Computed properties of Zr2Nb2Ru (R3m)

This crystal was built from Ti4Ru (R-3m; itself a constructed crystal) by replacing Ti by Zr, then replacing 50% of the Zr by Nb in an ordered pattern.

Structure relaxed by r2SCAN in the program VASP. Relaxed separately: PBEsol (VASP) and the machine-learned potential PET-OMAD-S.

Computing times, on virtual CPUs of a shared Intel Xeon server
Method | k-points | One run
r2SCAN (VASP) | 10×10×10 | not given
r2SCAN (GPAW) | 10×10×10 | 3.2 min on 8 CPUs
PBEsol (VASP) | 10×10×10 | not given
MS-PBEl (VASP) | 10×10×10 | not given
revTPSS (VASP) | 10×10×10 | not given
PET-OMAD-S | n/a | under 1 s on 1 CPU
One run is the wall time to compute the 5-atom cell from scratch, at fixed geometry with those k-points, plus any analysis of its bands, orbitals and charges, which differs between methods.

The density of states is a broadened average over interpolated bands, and can be 20% or more from the value at the Fermi level itself.

The crystal is trigonal (R3m). Its primitive cell in POSCAR format:
Zr2Nb2Ru
1.0
2.3467 1.3549 4.8263
-2.3467 1.3549 4.8263
0 -2.7097 4.8263
Nb Zr Ru
2 2 1
Direct
0.1933 0.1933 0.1933
0.3907 0.3907 0.3907
0.8089 0.8089 0.8089
0.6018 0.6018 0.6018
0.0054 0.0054 0.0054

At 0 K, PET-OMAD-S finds no imaginary vibration in a supercell of 40 atoms. Its r2SCAN energy of mixing from Zr4Ru and Nb4Ru in the R-3m structure is +85 meV/atom.

Formation energy (eV/atom): r2SCAN gives −0.155, PBEsol gives −0.148, PET-OMAD-S gives −0.163
Volume per atom (Å³): r2SCAN gives 18.41, PBEsol gives 17.85, PET-OMAD-S gives 17.91
Bulk modulus (GPa): PET-OMAD-S gives 145
Density of states within 0.4 eV of E_F (states/eV per atom): r2SCAN gives 0.97, PBEsol gives 0.96

It has no band gap in r2SCAN, and the states at the Fermi level are mainly Nb d and Zr d.